Relaxed structures from a DFT study of these cases:
- the reaction Sn(HCOO)3* + HCOOH(g) → Sn(HCOO)4* + H* (on O) at a top Sn atom (originally bonded to 5 O) on bare rutile SnO2(110)
- the reaction Sn(HCOO)4* + 4 H* (on O) → Sn vacancy holding 4 H + Sn(HCOO)4(g) at a top Sn atom (originally bonded to 5 O) on bare rutile SnO2(110)
- the reaction Sn* + 4 HCOOH(g) → Sn vacancy holding 4 H + Sn(HCOO)4(g) at a top Sn atom (originally bonded to 5 O) on bare rutile SnO2(110)
- the etch reaction SnO2(s) + 4 HCOOH(g) → Sn(HCOO)4(g) + 2 H2O(g) of bulk SnO2 (P42/mnm)
- a top Sn atom (originally bonded to 5 O) carrying 3 HCOO (the surface has 3 H on its O atoms) on bare rutile SnO2(110)
- a top Sn atom (originally bonded to 5 O) carrying 4 HCOO (the surface has 4 H on its O atoms) on bare rutile SnO2(110)

They can include metastable forms and reference structures, such as a clean host or a free molecule. Learned potentials proposed many of the starting structures, and made any amorphous part.

A slab (C3H6O102Sn48), relaxed in r2SCAN+rVV10 with the first 72 atoms held:
159
Lattice="11.7086 0 0 4.0184 10.9974 0 0 0 32.5" pbc="T T F"
O 7.163 0.916 6
O 9.784 2.749 6
O 12.405 4.582 6
O 3.318 6.415 6
O 5.939 8.248 6
O 8.56 10.081 6
Sn 5.852 0 7.164
Sn 8.473 1.833 7.164
Sn 11.095 3.666 7.164
Sn 13.716 5.498 7.164
Sn 4.628 7.331 7.164
Sn 7.25 9.164 7.164
O 9.682 0.104 7.285
O 4.644 1.728 7.286
O 12.303 1.937 7.285
O 7.265 3.561 7.286
O 3.216 3.77 7.285
O 9.886 5.394 7.286
O 5.837 5.603 7.285
O 12.507 7.226 7.286
O 8.458 7.436 7.285
O 3.42 9.059 7.286
O 11.079 9.269 7.285
O 6.041 10.892 7.286
Sn 11.706 0 7.57
Sn 2.619 1.833 7.57
Sn 5.24 3.666 7.57
Sn 7.861 5.498 7.57
Sn 10.482 7.331 7.57
Sn 13.104 9.164 7.57
O 7.163 0.916 8.616
O 9.784 2.749 8.616
O 12.405 4.582 8.616
O 3.318 6.415 8.616
O 5.939 8.248 8.616
O 8.56 10.08 8.616
O 11.706 0 9.556
O 2.619 1.833 9.556
O 5.24 3.666 9.556
O 7.861 5.499 9.556
O 10.482 7.332 9.556
O 13.103 9.165 9.556
Sn 7.163 0.916 10.634
Sn 9.784 2.749 10.634
Sn 12.405 4.582 10.634
Sn 3.317 6.415 10.634
Sn 5.939 8.248 10.634
Sn 8.56 10.081 10.634
O 9.226 0.756 10.745
O 5.099 1.077 10.744
O 11.847 2.589 10.745
O 7.72 2.91 10.744
O 2.76 4.421 10.745
O 10.341 4.743 10.744
O 5.381 6.254 10.745
O 12.962 6.576 10.744
O 8.002 8.087 10.745
O 3.875 8.409 10.744
O 10.623 9.92 10.745
O 6.496 10.242 10.744
Sn 1.308 0.916 10.898
Sn 3.929 2.749 10.898
Sn 6.551 4.582 10.898
Sn 9.172 6.415 10.898
Sn 11.793 8.248 10.898
Sn 14.414 10.081 10.898
O 11.706 0 12.166
O 2.619 1.833 12.166
O 5.24 3.666 12.166
O 7.861 5.498 12.166
O 10.482 7.331 12.166
O 13.104 9.164 12.166
O 7.171 0.936 12.722
O 9.777 2.765 12.737
O 12.401 4.587 12.737
O 3.305 6.428 12.737
O 5.917 8.247 12.722
O 8.555 10.088 12.711
Sn 5.853 0.012 13.971
Sn 8.482 1.847 14.038
Sn 11.082 3.666 14.024
Sn 13.72 5.51 14.023
Sn 4.611 7.328 14.038
Sn 7.238 9.168 13.971
O 9.644 0.166 14.113
O 7.296 3.51 14.147
O 3.159 3.816 14.15
O 5.792 5.66 14.112
O 8.416 7.496 14.122
O 3.457 9.013 14.147
O 11.037 9.329 14.123
Sn 11.699 0.014 14.235
O 4.676 1.679 14.155
O 12.279 2.006 14.15
Sn 5.23 3.678 14.235
O 9.926 5.363 14.189
Sn 7.85 5.501 14.225
O 12.523 7.179 14.189
Sn 10.463 7.359 14.233
Sn 13.105 9.175 14.225
O 6.076 10.846 14.155
Sn 2.618 1.834 14.255
O 7.161 0.883 15.319
O 5.971 8.238 15.319
O 8.569 10.067 15.306
O 9.814 2.737 15.387
O 12.407 4.581 15.358
O 3.318 6.382 15.386
H 11.97 5.213 15.958
O 11.674 0.054 16.244
O 5.201 3.714 16.244
O 7.816 5.522 16.232
O 13.097 9.215 16.231
O 2.641 1.8 16.304
O 10.416 7.426 16.29
Sn 7.185 0.924 17.305
Sn 5.924 8.229 17.305
Sn 8.569 10.068 17.287
Sn 9.844 2.793 17.442
O 7.74 2.869 17.412
O 10.505 4.781 17.438
Sn 3.256 6.373 17.441
O 12.87 6.434 17.436
O 3.906 8.375 17.411
O 9.193 0.793 17.586
Sn 1.262 0.913 17.64
O 5.139 1.017 17.55
Sn 3.948 2.791 17.64
O 5.357 6.299 17.585
Sn 9.155 6.348 17.583
O 7.98 8.122 17.619
Sn 11.861 8.24 17.582
O 10.599 9.952 17.619
O 6.538 10.183 17.55
Sn 6.551 4.569 17.711
Sn 14.425 10.076 17.711
O 11.88 2.682 17.753
O 2.661 4.424 17.753
Sn 12.393 4.6 18.541
O 2.749 1.646 18.898
O 5.274 3.594 18.869
O 7.938 5.445 18.854
O 10.443 7.387 18.888
O 13.128 9.073 18.853
O 4.071 10.94 18.869
O 9.532 2.896 19.529
O 3.265 6.702 19.528
H 2.329 2.247 19.588
H 10.755 6.942 19.69
O 1.485 3.458 20.101
O 10.767 4.706 20.07
O 12.85 6.165 20.069
C 9.841 3.877 20.257
C 13.945 6.751 20.255
H 9.249 4 21.172
H 14.033 7.351 21.169
C 1.417 3.549 21.43
H 12.536 4.404 21.793
O 1.959 2.757 22.153

A slab (C3H6O102Sn48), relaxed in r2SCAN+rVV10 with the first 72 atoms held:
159
Lattice="11.7086 0 0 4.0184 10.9974 0 0 0 32.5" pbc="T T F"
O 7.163 0.916 6
O 9.784 2.749 6
O 12.405 4.582 6
O 3.318 6.415 6
O 5.939 8.248 6
O 8.56 10.081 6
Sn 5.852 0 7.164
Sn 8.473 1.833 7.164
Sn 11.095 3.666 7.164
Sn 13.716 5.498 7.164
Sn 4.628 7.331 7.164
Sn 7.25 9.164 7.164
O 9.682 0.104 7.285
O 4.644 1.728 7.286
O 12.303 1.937 7.285
O 7.265 3.561 7.286
O 3.216 3.77 7.285
O 9.886 5.394 7.286
O 5.837 5.603 7.285
O 12.507 7.226 7.286
O 8.458 7.436 7.285
O 3.42 9.059 7.286
O 11.079 9.269 7.285
O 6.041 10.892 7.286
Sn 11.706 0 7.57
Sn 2.619 1.833 7.57
Sn 5.24 3.666 7.57
Sn 7.861 5.498 7.57
Sn 10.482 7.331 7.57
Sn 13.104 9.164 7.57
O 7.163 0.916 8.616
O 9.784 2.749 8.616
O 12.405 4.582 8.616
O 3.318 6.415 8.616
O 5.939 8.248 8.616
O 8.56 10.08 8.616
O 11.706 0 9.556
O 2.619 1.833 9.556
O 5.24 3.666 9.556
O 7.861 5.499 9.556
O 10.482 7.332 9.556
O 13.103 9.165 9.556
Sn 7.163 0.916 10.634
Sn 9.784 2.749 10.634
Sn 12.405 4.582 10.634
Sn 3.317 6.415 10.634
Sn 5.939 8.248 10.634
Sn 8.56 10.081 10.634
O 9.226 0.756 10.745
O 5.099 1.077 10.744
O 11.847 2.589 10.745
O 7.72 2.91 10.744
O 2.76 4.421 10.745
O 10.341 4.743 10.744
O 5.381 6.254 10.745
O 12.962 6.576 10.744
O 8.002 8.087 10.745
O 3.875 8.409 10.744
O 10.623 9.92 10.745
O 6.496 10.242 10.744
Sn 1.308 0.916 10.898
Sn 3.929 2.749 10.898
Sn 6.551 4.582 10.898
Sn 9.172 6.415 10.898
Sn 11.793 8.248 10.898
Sn 14.414 10.081 10.898
O 11.706 0 12.166
O 2.619 1.833 12.166
O 5.24 3.666 12.166
O 7.861 5.498 12.166
O 10.482 7.331 12.166
O 13.104 9.164 12.166
O 7.168 0.937 12.719
O 9.777 2.767 12.733
O 12.401 4.588 12.737
O 3.304 6.428 12.738
O 5.916 8.249 12.721
O 8.554 10.09 12.71
Sn 5.852 0.012 13.971
Sn 8.482 1.847 14.03
Sn 11.082 3.665 14.022
Sn 13.718 5.512 14.023
Sn 4.61 7.327 14.036
Sn 7.238 9.168 13.97
O 9.646 0.166 14.109
O 7.294 3.51 14.147
O 5.791 5.66 14.109
O 8.416 7.496 14.12
O 11.037 9.33 14.118
Sn 11.699 0.014 14.241
O 4.674 1.68 14.162
O 12.279 2.006 14.151
Sn 5.228 3.679 14.235
O 3.157 3.817 14.152
O 9.926 5.363 14.187
Sn 7.85 5.501 14.224
O 12.523 7.181 14.189
Sn 10.463 7.361 14.232
O 3.456 9.013 14.151
Sn 13.104 9.178 14.226
O 6.077 10.848 14.16
Sn 2.616 1.836 14.262
O 7.171 0.877 15.311
O 5.972 8.231 15.312
O 8.571 10.064 15.304
O 9.808 2.737 15.377
O 12.403 4.585 15.359
O 3.317 6.379 15.389
H 11.939 5.213 15.943
O 5.197 3.725 16.245
O 7.813 5.527 16.229
O 13.094 9.221 16.233
O 11.677 0.055 16.253
O 2.634 1.816 16.318
O 10.421 7.43 16.288
Sn 7.198 0.916 17.295
Sn 5.925 8.226 17.297
Sn 8.559 10.084 17.286
Sn 9.841 2.796 17.43
O 7.742 2.868 17.409
O 10.498 4.787 17.407
Sn 3.259 6.37 17.444
O 3.906 8.373 17.409
O 5.162 1.028 17.506
O 12.873 6.439 17.451
O 6.524 10.177 17.521
O 9.2 0.795 17.59
Sn 3.956 2.789 17.643
O 5.36 6.297 17.583
Sn 9.153 6.358 17.578
O 7.983 8.129 17.621
Sn 11.86 8.248 17.587
O 10.593 9.951 17.629
Sn 1.261 0.927 17.664
O 11.876 2.691 17.694
Sn 6.554 4.569 17.708
Sn 14.434 10.076 17.711
O 2.664 4.421 17.789
Sn 12.374 4.602 18.511
O 7.938 5.45 18.849
O 2.852 1.526 18.857
O 5.279 3.596 18.874
O 10.445 7.386 18.89
O 13.133 9.075 18.855
O 4.072 10.943 18.883
O 9.566 2.927 19.521
O 3.299 6.71 19.529
H 10.74 6.911 19.682
H 2.775 1.75 19.839
O 1.257 3.341 20.03
O 10.738 4.787 20.03
O 12.911 6.091 20.092
C 9.837 3.937 20.229
C 13.988 6.708 20.271
C 2.042 3.355 21.053
H 9.233 4.062 21.135
H 14.07 7.294 21.195
O 2.8 2.423 21.297
H 1.99 4.229 21.721

A slab (C3H6O102Sn48), relaxed in r2SCAN+rVV10 with the first 72 atoms held:
159
Lattice="11.7086 0 0 4.0184 10.9974 0 0 0 32.5" pbc="T T F"
O 7.163 0.916 6
O 9.784 2.749 6
O 12.405 4.582 6
O 3.318 6.415 6
O 5.939 8.248 6
O 8.56 10.081 6
Sn 5.852 0 7.164
Sn 8.473 1.833 7.164
Sn 11.095 3.666 7.164
Sn 13.716 5.498 7.164
Sn 4.628 7.331 7.164
Sn 7.25 9.164 7.164
O 9.682 0.104 7.285
O 4.644 1.728 7.286
O 12.303 1.937 7.285
O 7.265 3.561 7.286
O 3.216 3.77 7.285
O 9.886 5.394 7.286
O 5.837 5.603 7.285
O 12.507 7.226 7.286
O 8.458 7.436 7.285
O 3.42 9.059 7.286
O 11.079 9.269 7.285
O 6.041 10.892 7.286
Sn 11.706 0 7.57
Sn 2.619 1.833 7.57
Sn 5.24 3.666 7.57
Sn 7.861 5.498 7.57
Sn 10.482 7.331 7.57
Sn 13.104 9.164 7.57
O 7.163 0.916 8.616
O 9.784 2.749 8.616
O 12.405 4.582 8.616
O 3.318 6.415 8.616
O 5.939 8.248 8.616
O 8.56 10.08 8.616
O 11.706 0 9.556
O 2.619 1.833 9.556
O 5.24 3.666 9.556
O 7.861 5.499 9.556
O 10.482 7.332 9.556
O 13.103 9.165 9.556
Sn 7.163 0.916 10.634
Sn 9.784 2.749 10.634
Sn 12.405 4.582 10.634
Sn 3.317 6.415 10.634
Sn 5.939 8.248 10.634
Sn 8.56 10.081 10.634
O 9.226 0.756 10.745
O 5.099 1.077 10.744
O 11.847 2.589 10.745
O 7.72 2.91 10.744
O 2.76 4.421 10.745
O 10.341 4.743 10.744
O 5.381 6.254 10.745
O 12.962 6.576 10.744
O 8.002 8.087 10.745
O 3.875 8.409 10.744
O 10.623 9.92 10.745
O 6.496 10.242 10.744
Sn 1.308 0.916 10.898
Sn 3.929 2.749 10.898
Sn 6.551 4.582 10.898
Sn 9.172 6.415 10.898
Sn 11.793 8.248 10.898
Sn 14.414 10.081 10.898
O 11.706 0 12.166
O 2.619 1.833 12.166
O 5.24 3.666 12.166
O 7.861 5.498 12.166
O 10.482 7.331 12.166
O 13.104 9.164 12.166
O 7.192 0.918 12.727
O 9.813 2.738 12.748
O 3.312 6.402 12.732
O 5.922 8.234 12.723
O 8.571 10.066 12.713
O 12.4 4.584 12.758
Sn 5.866 0.001 13.97
Sn 8.499 1.845 14.043
Sn 2.021 5.494 14.047
Sn 4.613 7.319 14.027
Sn 7.243 9.154 13.973
O 4.687 1.662 14.12
O 7.317 3.505 14.09
Sn 11.098 3.653 14.073
O 5.798 5.654 14.142
O 8.412 7.484 14.129
O 3.448 9.005 14.117
O 6.083 10.829 14.107
O 9.645 0.149 14.166
Sn 2.634 1.812 14.242
O 12.285 1.978 14.192
Sn 5.258 3.658 14.222
O 3.191 3.801 14.172
O 9.932 5.346 14.162
Sn 7.863 5.486 14.229
O 12.528 7.176 14.18
Sn 10.473 7.329 14.222
Sn 13.111 9.156 14.234
O 11.049 9.321 14.162
Sn 4.02 10.987 14.221
O 7.148 0.906 15.33
O 5.935 8.276 15.335
O 8.558 10.078 15.308
O 9.776 2.774 15.413
O 12.406 4.611 15.378
O 3.279 6.484 15.365
O 5.379 3.577 16.216
H 12.827 4.192 16.163
O 7.847 5.474 16.238
O 10.372 7.408 16.249
O 4.038 10.898 16.224
O 2.689 1.677 16.279
O 13.107 9.165 16.285
O 2.756 4.399 17.209
Sn 7.165 0.959 17.313
Sn 5.875 8.249 17.323
Sn 8.515 10.113 17.283
Sn 3.259 6.293 17.418
O 9.176 0.756 17.54
Sn 3.931 2.828 17.526
Sn 9.889 2.768 17.492
O 5.362 6.3 17.487
Sn 11.744 8.265 17.53
Sn 1.216 0.933 17.619
O 5.115 1.033 17.618
O 11.848 2.596 17.565
O 7.777 2.866 17.577
Sn 9.077 6.39 17.61
O 7.947 8.165 17.618
O 3.849 8.318 17.617
O 10.555 9.969 17.615
O 6.501 10.206 17.637
Sn 6.54 4.567 17.722
O 10.389 4.773 17.736
O 12.927 6.581 17.719
Sn 14.441 10.088 17.665
O 5.178 3.648 18.846
O 10.551 7.178 18.838
O 2.629 1.842 18.895
O 7.815 5.546 18.885
O 12.995 9.227 18.856
O 4.035 10.937 18.875
Sn 11.805 5.498 19.072
H 2.181 2.517 19.434
O 9.653 2.689 19.634
O 3.368 6.012 19.557
O 1.771 4.428 19.83
H 12.861 9.11 19.857
C 2.866 5.024 20.125
C 9.995 3.443 20.564
O 10.786 4.434 20.553
O 12.459 6.686 20.646
H 3.413 4.595 20.973
O 12.171 8.814 21.231
C 11.865 7.627 21.301
H 9.571 3.22 21.552
H 11.061 7.313 21.987

A slab (C3H6O102Sn48), relaxed in r2SCAN+rVV10 with the first 72 atoms held:
159
Lattice="11.7086 0 0 4.0184 10.9974 0 0 0 32.5" pbc="T T F"
O 7.163 0.916 6
O 9.784 2.749 6
O 12.405 4.582 6
O 3.318 6.415 6
O 5.939 8.248 6
O 8.56 10.081 6
Sn 5.852 0 7.164
Sn 8.473 1.833 7.164
Sn 11.095 3.666 7.164
Sn 13.716 5.498 7.164
Sn 4.628 7.331 7.164
Sn 7.25 9.164 7.164
O 9.682 0.104 7.285
O 4.644 1.728 7.286
O 12.303 1.937 7.285
O 7.265 3.561 7.286
O 3.216 3.77 7.285
O 9.886 5.394 7.286
O 5.837 5.603 7.285
O 12.507 7.226 7.286
O 8.458 7.436 7.285
O 3.42 9.059 7.286
O 11.079 9.269 7.285
O 6.041 10.892 7.286
Sn 11.706 0 7.57
Sn 2.619 1.833 7.57
Sn 5.24 3.666 7.57
Sn 7.861 5.498 7.57
Sn 10.482 7.331 7.57
Sn 13.104 9.164 7.57
O 7.163 0.916 8.616
O 9.784 2.749 8.616
O 12.405 4.582 8.616
O 3.318 6.415 8.616
O 5.939 8.248 8.616
O 8.56 10.08 8.616
O 11.706 0 9.556
O 2.619 1.833 9.556
O 5.24 3.666 9.556
O 7.861 5.499 9.556
O 10.482 7.332 9.556
O 13.103 9.165 9.556
Sn 7.163 0.916 10.634
Sn 9.784 2.749 10.634
Sn 12.405 4.582 10.634
Sn 3.317 6.415 10.634
Sn 5.939 8.248 10.634
Sn 8.56 10.081 10.634
O 9.226 0.756 10.745
O 5.099 1.077 10.744
O 11.847 2.589 10.745
O 7.72 2.91 10.744
O 2.76 4.421 10.745
O 10.341 4.743 10.744
O 5.381 6.254 10.745
O 12.962 6.576 10.744
O 8.002 8.087 10.745
O 3.875 8.409 10.744
O 10.623 9.92 10.745
O 6.496 10.242 10.744
Sn 1.308 0.916 10.898
Sn 3.929 2.749 10.898
Sn 6.551 4.582 10.898
Sn 9.172 6.415 10.898
Sn 11.793 8.248 10.898
Sn 14.414 10.081 10.898
O 11.706 0 12.166
O 2.619 1.833 12.166
O 5.24 3.666 12.166
O 7.861 5.498 12.166
O 10.482 7.331 12.166
O 13.104 9.164 12.166
O 7.174 0.939 12.72
O 9.785 2.747 12.734
O 12.414 4.571 12.737
O 3.309 6.428 12.741
O 5.903 8.26 12.723
O 8.541 10.104 12.71
Sn 5.853 0.01 13.97
Sn 8.481 1.847 14.036
Sn 11.083 3.667 14.016
Sn 13.72 5.514 14.03
Sn 4.611 7.325 14.042
Sn 7.237 9.166 13.97
O 9.648 0.16 14.146
O 4.681 1.683 14.149
O 3.164 3.823 14.141
O 5.799 5.665 14.119
O 8.407 7.498 14.095
O 11.035 9.334 14.09
Sn 11.696 0.008 14.236
Sn 2.625 1.841 14.231
O 12.276 1.995 14.179
O 7.301 3.514 14.153
Sn 5.235 3.683 14.232
O 9.926 5.352 14.158
Sn 7.86 5.507 14.245
O 12.528 7.174 14.154
Sn 10.461 7.357 14.234
O 3.452 9.016 14.177
Sn 13.09 9.165 14.231
O 6.068 10.848 14.18
O 7.164 0.878 15.313
O 5.963 8.247 15.317
O 8.564 10.071 15.308
O 9.823 2.731 15.378
O 12.405 4.578 15.36
O 3.317 6.387 15.402
H 11.957 5.197 15.967
O 5.203 3.737 16.239
O 10.42 7.417 16.242
O 13.047 9.165 16.239
O 11.671 0.033 16.29
O 2.664 1.843 16.271
O 7.858 5.546 16.256
Sn 7.181 0.923 17.3
Sn 5.927 8.228 17.299
Sn 8.572 10.068 17.292
Sn 9.837 2.804 17.424
O 7.738 2.861 17.372
Sn 1.314 0.951 17.549
O 5.124 1.03 17.534
O 10.532 4.749 17.456
Sn 3.25 6.368 17.464
O 12.895 6.422 17.479
O 3.914 8.407 17.454
O 6.51 10.214 17.533
O 9.209 0.788 17.573
Sn 3.979 2.811 17.638
O 5.348 6.305 17.572
O 7.95 8.152 17.642
O 10.595 9.982 17.632
Sn 14.354 10.038 17.625
Sn 6.58 4.589 17.696
Sn 9.214 6.385 17.678
Sn 11.796 8.192 17.694
O 11.872 2.63 17.793
O 2.657 4.401 17.819
Sn 12.373 4.613 18.581
O 2.75 1.646 18.869
O 5.31 3.601 18.863
O 7.94 5.432 18.868
O 10.484 7.315 18.88
O 13.139 9.101 18.865
O 4.089 10.934 18.881
H 2.291 2.281 19.511
O 9.46 2.853 19.494
O 3.312 6.686 19.544
H 11.615 0.478 19.688
O 10.817 4.544 20.126
O 1.494 3.354 20.196
O 12.959 5.972 20.153
C 9.828 3.786 20.259
C 14.032 6.59 20.325
O 11.943 1.675 21
C 12.492 2.758 21.12
H 9.231 3.924 21.168
H 14.139 7.107 21.286
H 12.436 3.308 22.073

A slab (C3H6O102Sn48), relaxed in r2SCAN+rVV10 with the first 72 atoms held:
159
Lattice="11.7086 0 0 4.0184 10.9974 0 0 0 32.5" pbc="T T F"
O 7.163 0.916 6
O 9.784 2.749 6
O 12.405 4.582 6
O 3.318 6.415 6
O 5.939 8.248 6
O 8.56 10.081 6
Sn 5.852 0 7.164
Sn 8.473 1.833 7.164
Sn 11.095 3.666 7.164
Sn 13.716 5.498 7.164
Sn 4.628 7.331 7.164
Sn 7.25 9.164 7.164
O 9.682 0.104 7.285
O 4.644 1.728 7.286
O 12.303 1.937 7.285
O 7.265 3.561 7.286
O 3.216 3.77 7.285
O 9.886 5.394 7.286
O 5.837 5.603 7.285
O 12.507 7.226 7.286
O 8.458 7.436 7.285
O 3.42 9.059 7.286
O 11.079 9.269 7.285
O 6.041 10.892 7.286
Sn 11.706 0 7.57
Sn 2.619 1.833 7.57
Sn 5.24 3.666 7.57
Sn 7.861 5.498 7.57
Sn 10.482 7.331 7.57
Sn 13.104 9.164 7.57
O 7.163 0.916 8.616
O 9.784 2.749 8.616
O 12.405 4.582 8.616
O 3.318 6.415 8.616
O 5.939 8.248 8.616
O 8.56 10.08 8.616
O 11.706 0 9.556
O 2.619 1.833 9.556
O 5.24 3.666 9.556
O 7.861 5.499 9.556
O 10.482 7.332 9.556
O 13.103 9.165 9.556
Sn 7.163 0.916 10.634
Sn 9.784 2.749 10.634
Sn 12.405 4.582 10.634
Sn 3.317 6.415 10.634
Sn 5.939 8.248 10.634
Sn 8.56 10.081 10.634
O 9.226 0.756 10.745
O 5.099 1.077 10.744
O 11.847 2.589 10.745
O 7.72 2.91 10.744
O 2.76 4.421 10.745
O 10.341 4.743 10.744
O 5.381 6.254 10.745
O 12.962 6.576 10.744
O 8.002 8.087 10.745
O 3.875 8.409 10.744
O 10.623 9.92 10.745
O 6.496 10.242 10.744
Sn 1.308 0.916 10.898
Sn 3.929 2.749 10.898
Sn 6.551 4.582 10.898
Sn 9.172 6.415 10.898
Sn 11.793 8.248 10.898
Sn 14.414 10.081 10.898
O 11.706 0 12.166
O 2.619 1.833 12.166
O 5.24 3.666 12.166
O 7.861 5.498 12.166
O 10.482 7.331 12.166
O 13.104 9.164 12.166
O 7.172 0.933 12.75
O 9.773 2.714 12.737
O 12.422 4.572 12.732
O 3.317 6.41 12.741
O 5.906 8.256 12.719
O 8.579 10.1 12.717
Sn 5.872 0.016 14.033
Sn 11.079 3.657 13.985
Sn 2.012 5.507 14.031
Sn 4.618 7.322 14.039
Sn 7.246 9.167 13.951
Sn 8.468 1.829 14.1
O 7.302 3.514 14.147
O 9.927 5.347 14.118
O 5.805 5.664 14.122
O 8.406 7.492 14.101
O 11.051 9.324 14.149
O 6.081 10.851 14.136
Sn 11.704 0.003 14.199
O 9.646 0.142 14.164
O 4.671 1.686 14.176
Sn 2.624 1.828 14.247
O 12.288 2.001 14.172
Sn 5.244 3.68 14.219
O 3.158 3.812 14.185
Sn 7.867 5.498 14.25
O 12.535 7.172 14.158
Sn 10.458 7.347 14.209
O 3.451 9.001 14.15
Sn 13.103 9.156 14.247
O 5.954 8.265 15.318
O 8.53 10.071 15.296
O 7.143 0.904 15.407
O 9.835 2.765 15.361
O 12.375 4.6 15.362
O 3.323 6.379 15.396
H 11.864 5.239 15.892
O 5.234 3.746 16.222
O 10.442 7.296 16.209
O 4.061 10.982 16.196
O 2.645 1.8 16.34
O 7.875 5.528 16.263
O 13.13 9.094 16.293
O 9.303 0.791 17.349
Sn 5.924 8.234 17.304
Sn 8.574 10.047 17.275
Sn 9.862 2.776 17.403
O 7.784 2.874 17.416
Sn 3.295 6.344 17.447
O 10.576 9.888 17.42
Sn 7.206 0.899 17.495
O 5.085 0.996 17.547
O 10.528 4.735 17.483
O 12.945 6.465 17.539
O 3.893 8.374 17.488
Sn 1.253 0.889 17.581
Sn 4.018 2.789 17.554
O 5.378 6.296 17.559
O 7.954 8.124 17.618
Sn 11.752 8.172 17.579
Sn 14.447 10.101 17.598
O 6.534 10.204 17.593
Sn 6.612 4.565 17.705
Sn 9.204 6.364 17.698
O 11.929 2.656 17.757
O 2.68 4.377 17.768
Sn 12.4 4.592 18.489
O 5.278 3.592 18.842
O 4.056 10.951 18.836
O 7.934 5.433 18.901
O 10.522 7.301 18.856
O 13.019 9.263 18.898
O 2.747 1.661 19.022
H 12.489 10.002 19.309
O 7.431 0.495 19.448
O 9.586 2.726 19.517
O 3.372 6.629 19.546
H 7.941 1.21 19.852
C 2.372 2.234 20.145
O 11.01 4.372 20.127
O 1.643 3.204 20.22
O 13.082 5.763 20.161
C 10.052 3.592 20.309
C 2.432 6.4 20.352
H 2.776 1.766 21.052
H 9.561 3.659 21.288
H 2.561 6.815 21.36

A slab (C3H6O102Sn48), relaxed in r2SCAN+rVV10 with the first 72 atoms held:
159
Lattice="11.7086 0 0 4.0184 10.9974 0 0 0 32.5" pbc="T T F"
O 7.163 0.916 6
O 9.784 2.749 6
O 12.405 4.582 6
O 3.318 6.415 6
O 5.939 8.248 6
O 8.56 10.081 6
Sn 5.852 0 7.164
Sn 8.473 1.833 7.164
Sn 11.095 3.666 7.164
Sn 13.716 5.498 7.164
Sn 4.628 7.331 7.164
Sn 7.25 9.164 7.164
O 9.682 0.104 7.285
O 4.644 1.728 7.286
O 12.303 1.937 7.285
O 7.265 3.561 7.286
O 3.216 3.77 7.285
O 9.886 5.394 7.286
O 5.837 5.603 7.285
O 12.507 7.226 7.286
O 8.458 7.436 7.285
O 3.42 9.059 7.286
O 11.079 9.269 7.285
O 6.041 10.892 7.286
Sn 11.706 0 7.57
Sn 2.619 1.833 7.57
Sn 5.24 3.666 7.57
Sn 7.861 5.498 7.57
Sn 10.482 7.331 7.57
Sn 13.104 9.164 7.57
O 7.163 0.916 8.616
O 9.784 2.749 8.616
O 12.405 4.582 8.616
O 3.318 6.415 8.616
O 5.939 8.248 8.616
O 8.56 10.08 8.616
O 11.706 0 9.556
O 2.619 1.833 9.556
O 5.24 3.666 9.556
O 7.861 5.499 9.556
O 10.482 7.332 9.556
O 13.103 9.165 9.556
Sn 7.163 0.916 10.634
Sn 9.784 2.749 10.634
Sn 12.405 4.582 10.634
Sn 3.317 6.415 10.634
Sn 5.939 8.248 10.634
Sn 8.56 10.081 10.634
O 9.226 0.756 10.745
O 5.099 1.077 10.744
O 11.847 2.589 10.745
O 7.72 2.91 10.744
O 2.76 4.421 10.745
O 10.341 4.743 10.744
O 5.381 6.254 10.745
O 12.962 6.576 10.744
O 8.002 8.087 10.745
O 3.875 8.409 10.744
O 10.623 9.92 10.745
O 6.496 10.242 10.744
Sn 1.308 0.916 10.898
Sn 3.929 2.749 10.898
Sn 6.551 4.582 10.898
Sn 9.172 6.415 10.898
Sn 11.793 8.248 10.898
Sn 14.414 10.081 10.898
O 11.706 0 12.166
O 2.619 1.833 12.166
O 5.24 3.666 12.166
O 7.861 5.498 12.166
O 10.482 7.331 12.166
O 13.104 9.164 12.166
O 7.182 0.935 12.721
O 12.398 4.593 12.716
O 5.904 8.251 12.724
O 8.545 10.097 12.712
O 9.818 2.784 12.76
O 3.264 6.411 12.766
Sn 5.856 0.013 13.965
Sn 8.504 1.863 14.014
Sn 4.588 7.311 14.019
Sn 7.234 9.164 13.967
O 9.651 0.163 14.14
Sn 11.138 3.704 14.105
O 3.198 3.813 14.134
Sn 13.667 5.473 14.116
O 5.794 5.663 14.112
O 8.414 7.507 14.132
O 11.024 9.33 14.127
Sn 11.701 0.002 14.229
O 4.684 1.673 14.16
Sn 2.616 1.855 14.223
O 12.275 1.959 14.179
O 7.3 3.514 14.156
Sn 5.239 3.677 14.225
O 9.899 5.371 14.199
Sn 7.848 5.51 14.22
O 12.52 7.204 14.197
Sn 10.473 7.338 14.245
O 3.451 9.017 14.182
Sn 13.091 9.176 14.21
O 6.078 10.842 14.192
O 7.172 0.885 15.311
O 5.951 8.242 15.316
O 8.56 10.076 15.311
O 9.8 2.724 15.396
O 12.433 4.538 15.38
O 3.332 6.407 15.416
O 5.21 3.738 16.243
O 7.787 5.554 16.238
O 13.062 9.235 16.225
O 11.667 0.028 16.299
O 2.677 1.827 16.269
O 10.369 7.483 16.309
Sn 7.167 0.931 17.288
Sn 5.919 8.248 17.289
Sn 8.553 10.092 17.28
Sn 9.788 2.816 17.417
O 7.699 2.874 17.404
O 10.436 4.784 17.421
Sn 3.255 6.413 17.449
O 12.894 6.515 17.42
Sn 1.304 0.97 17.527
O 3.911 8.443 17.501
O 9.183 0.802 17.606
O 5.121 1.037 17.562
Sn 3.965 2.825 17.617
O 5.342 6.336 17.607
Sn 9.132 6.377 17.576
Sn 11.829 8.258 17.589
O 10.579 9.976 17.649
Sn 14.358 10.078 17.644
O 6.503 10.222 17.559
O 11.836 2.651 17.71
O 2.66 4.443 17.72
Sn 6.538 4.599 17.707
O 7.956 8.165 17.658
Sn 12.362 4.632 18.268
O 0.056 0.002 18.895
O 2.712 1.697 18.858
O 5.256 3.634 18.875
O 7.918 5.476 18.856
O 10.44 7.375 18.904
O 13.107 9.121 18.855
H 2.237 2.37 19.454
O 9.459 2.885 19.489
O 3.237 6.66 19.54
H 11.602 0.58 19.679
H 10.781 6.872 19.661
O 1.445 3.485 20.04
O 10.739 4.665 20.006
O 12.806 6.074 19.983
C 9.79 3.878 20.203
C 13.896 6.627 20.244
O 11.933 1.826 20.939
C 12.451 2.932 20.991
H 9.192 4.022 21.112
H 13.967 7.139 21.213
H 12.372 3.537 21.909
